Relaxed structures from a DFT study of a single Cu adatom at an A step (with a square microfacet), with Al in every second site of its edge, of Cu(111)

They can include metastable forms and reference structures, such as a clean host or a free molecule. Learned potentials proposed many of the starting structures, and made any amorphous part.

A clean slab (Al2Cu78), relaxed in r2SCAN+rVV10 with the first 40 atoms held:
80
Lattice="10.0709 0 0 0 10.3808 0 0 0 23.7" pbc="T T F"
Cu 0 1.221 2
Cu 2.518 1.221 2
Cu 5.035 1.221 2
Cu 7.553 1.221 2
Cu 1.259 9.465 2.432
Cu 3.777 9.465 2.432
Cu 6.294 9.465 2.432
Cu 8.812 9.465 2.432
Cu 0 7.328 2.864
Cu 2.518 7.328 2.864
Cu 5.035 7.328 2.864
Cu 7.553 7.328 2.864
Cu 1.259 5.19 3.295
Cu 3.777 5.19 3.295
Cu 6.294 5.19 3.295
Cu 8.812 5.19 3.295
Cu 0 3.053 3.727
Cu 2.518 3.053 3.727
Cu 5.035 3.053 3.727
Cu 7.553 3.053 3.727
Cu 1.259 0.916 4.159
Cu 3.777 0.916 4.159
Cu 6.294 0.916 4.159
Cu 8.812 0.916 4.159
Cu 0 9.16 4.591
Cu 2.518 9.16 4.591
Cu 5.035 9.16 4.591
Cu 7.553 9.16 4.591
Cu 1.259 7.022 5.022
Cu 3.777 7.022 5.022
Cu 6.294 7.022 5.022
Cu 8.812 7.022 5.022
Cu 0 4.885 5.454
Cu 2.518 4.885 5.454
Cu 5.035 4.885 5.454
Cu 7.553 4.885 5.454
Cu 1.259 2.748 5.886
Cu 3.777 2.748 5.886
Cu 6.294 2.748 5.886
Cu 8.812 2.748 5.886
Cu 0 0.601 6.316
Cu 2.518 0.601 6.316
Cu 5.035 0.601 6.316
Cu 7.553 0.601 6.316
Cu 1.259 8.855 6.756
Cu 3.777 8.852 6.755
Cu 6.294 8.855 6.756
Cu 8.812 8.852 6.755
Cu 0.001 6.706 7.165
Cu 2.517 6.706 7.165
Cu 5.036 6.706 7.165
Cu 7.553 6.706 7.165
Cu 1.259 4.56 7.601
Cu 3.777 4.56 7.598
Cu 6.294 4.56 7.601
Cu 8.812 4.56 7.598
Cu 0.002 2.404 8.009
Cu 2.516 2.404 8.009
Cu 5.037 2.404 8.009
Cu 7.552 2.404 8.009
Cu 1.259 0.265 8.529
Cu 3.777 0.268 8.529
Cu 6.294 0.265 8.529
Cu 8.812 0.268 8.529
Cu 2.519 8.521 8.894
Cu 5.034 8.521 8.894
Cu 7.555 8.521 8.894
Cu 10.069 8.521 8.894
Cu 1.259 6.41 9.299
Cu 3.777 6.406 9.305
Cu 6.294 6.41 9.299
Cu 8.812 6.406 9.305
Cu 0 4.304 9.744
Cu 2.517 4.304 9.744
Cu 5.036 4.304 9.744
Cu 7.553 4.304 9.744
Cu 1.259 2.203 10.102
Cu 6.294 2.203 10.102
Al 3.777 2.178 10.181
Al 8.812 2.178 10.181

A clean slab (Al2Cu78), relaxed in PBEsol with the first 40 atoms held:
80
Lattice="10.08 0 0 0 10.3902 0 0 0 23.7213" pbc="T T F"
Cu 0 1.222 2.002
Cu 2.52 1.222 2.002
Cu 5.04 1.222 2.002
Cu 7.56 1.222 2.002
Cu 1.26 9.473 2.434
Cu 3.78 9.473 2.434
Cu 6.3 9.473 2.434
Cu 8.82 9.473 2.434
Cu 0 7.334 2.866
Cu 2.52 7.334 2.866
Cu 5.04 7.334 2.866
Cu 7.56 7.334 2.866
Cu 1.26 5.195 3.298
Cu 3.78 5.195 3.298
Cu 6.3 5.195 3.298
Cu 8.82 5.195 3.298
Cu 0 3.056 3.731
Cu 2.52 3.056 3.731
Cu 5.04 3.056 3.731
Cu 7.56 3.056 3.731
Cu 1.26 0.917 4.163
Cu 3.78 0.917 4.163
Cu 6.3 0.917 4.163
Cu 8.82 0.917 4.163
Cu 0 9.168 4.595
Cu 2.52 9.168 4.595
Cu 5.04 9.168 4.595
Cu 7.56 9.168 4.595
Cu 1.26 7.029 5.027
Cu 3.78 7.029 5.027
Cu 6.3 7.029 5.027
Cu 8.82 7.029 5.027
Cu 0 4.889 5.459
Cu 2.52 4.889 5.459
Cu 5.04 4.889 5.459
Cu 7.56 4.889 5.459
Cu 1.26 2.75 5.891
Cu 3.78 2.75 5.891
Cu 6.3 2.75 5.891
Cu 8.82 2.75 5.891
Cu 0 0.602 6.321
Cu 2.52 0.602 6.321
Cu 5.04 0.602 6.321
Cu 7.56 0.602 6.321
Cu 1.26 8.865 6.76
Cu 3.78 8.861 6.758
Cu 6.3 8.865 6.76
Cu 8.82 8.861 6.758
Cu 0.001 6.714 7.169
Cu 2.519 6.714 7.169
Cu 5.041 6.714 7.169
Cu 7.559 6.714 7.169
Cu 1.26 4.566 7.606
Cu 3.78 4.566 7.603
Cu 6.3 4.566 7.606
Cu 8.82 4.566 7.603
Cu 0.002 2.408 8.013
Cu 2.518 2.408 8.013
Cu 5.042 2.408 8.013
Cu 7.558 2.408 8.013
Cu 1.26 0.27 8.538
Cu 3.78 0.271 8.532
Cu 6.3 0.27 8.538
Cu 8.82 0.271 8.532
Cu 2.522 8.533 8.897
Cu 5.038 8.533 8.897
Cu 7.561 8.533 8.897
Cu 10.078 8.533 8.897
Cu 1.26 6.422 9.302
Cu 3.78 6.417 9.308
Cu 6.3 6.422 9.302
Cu 8.82 6.417 9.308
Cu 0 4.317 9.749
Cu 2.52 4.317 9.749
Cu 5.04 4.317 9.749
Cu 7.56 4.317 9.749
Cu 1.26 2.221 10.105
Cu 6.3 2.221 10.105
Al 3.78 2.191 10.18
Al 8.82 2.191 10.18

A clean slab (Al2Cu78), relaxed in RPBE with the first 40 atoms held:
80
Lattice="10.3891 0 0 0 10.7089 0 0 0 24.4489" pbc="T T F"
Cu 0 1.26 2.063
Cu 2.597 1.26 2.063
Cu 5.194 1.26 2.063
Cu 7.792 1.26 2.063
Cu 1.299 9.764 2.509
Cu 3.896 9.764 2.509
Cu 6.493 9.764 2.509
Cu 9.091 9.764 2.509
Cu 0 7.559 2.954
Cu 2.597 7.559 2.954
Cu 5.194 7.559 2.954
Cu 7.792 7.559 2.954
Cu 1.299 5.354 3.4
Cu 3.896 5.354 3.4
Cu 6.493 5.354 3.4
Cu 9.091 5.354 3.4
Cu 0 3.15 3.845
Cu 2.597 3.15 3.845
Cu 5.194 3.15 3.845
Cu 7.792 3.15 3.845
Cu 1.299 0.945 4.29
Cu 3.896 0.945 4.29
Cu 6.493 0.945 4.29
Cu 9.091 0.945 4.29
Cu 0 9.449 4.736
Cu 2.597 9.449 4.736
Cu 5.194 9.449 4.736
Cu 7.792 9.449 4.736
Cu 1.299 7.244 5.181
Cu 3.896 7.244 5.181
Cu 6.493 7.244 5.181
Cu 9.091 7.244 5.181
Cu 0 5.04 5.627
Cu 2.597 5.04 5.627
Cu 5.194 5.04 5.627
Cu 7.792 5.04 5.627
Cu 1.299 2.835 6.072
Cu 3.896 2.835 6.072
Cu 6.493 2.835 6.072
Cu 9.091 2.835 6.072
Cu 0 0.618 6.51
Cu 2.598 0.618 6.51
Cu 5.194 0.618 6.51
Cu 7.792 0.618 6.51
Cu 1.299 9.134 6.963
Cu 3.896 9.134 6.964
Cu 6.493 9.134 6.963
Cu 9.091 9.134 6.964
Cu 0 6.916 7.386
Cu 2.597 6.916 7.386
Cu 5.195 6.916 7.386
Cu 7.791 6.916 7.386
Cu 1.299 4.702 7.839
Cu 3.896 4.699 7.836
Cu 6.493 4.702 7.839
Cu 9.091 4.699 7.836
Cu 0.005 2.473 8.258
Cu 2.592 2.473 8.258
Cu 5.2 2.473 8.258
Cu 7.787 2.473 8.258
Cu 1.299 0.271 8.791
Cu 3.896 0.281 8.8
Cu 6.493 0.271 8.791
Cu 9.091 0.281 8.8
Cu 2.599 8.79 9.165
Cu 5.192 8.79 9.165
Cu 7.794 8.79 9.165
Cu 10.387 8.79 9.165
Cu 1.299 6.613 9.585
Cu 3.896 6.607 9.592
Cu 6.493 6.613 9.585
Cu 9.091 6.607 9.592
Cu -0.001 4.444 10.054
Cu 2.598 4.444 10.054
Cu 5.194 4.444 10.054
Cu 7.793 4.444 10.054
Cu 1.299 2.285 10.424
Cu 6.493 2.285 10.424
Al 3.896 2.279 10.451
Al 9.091 2.279 10.451
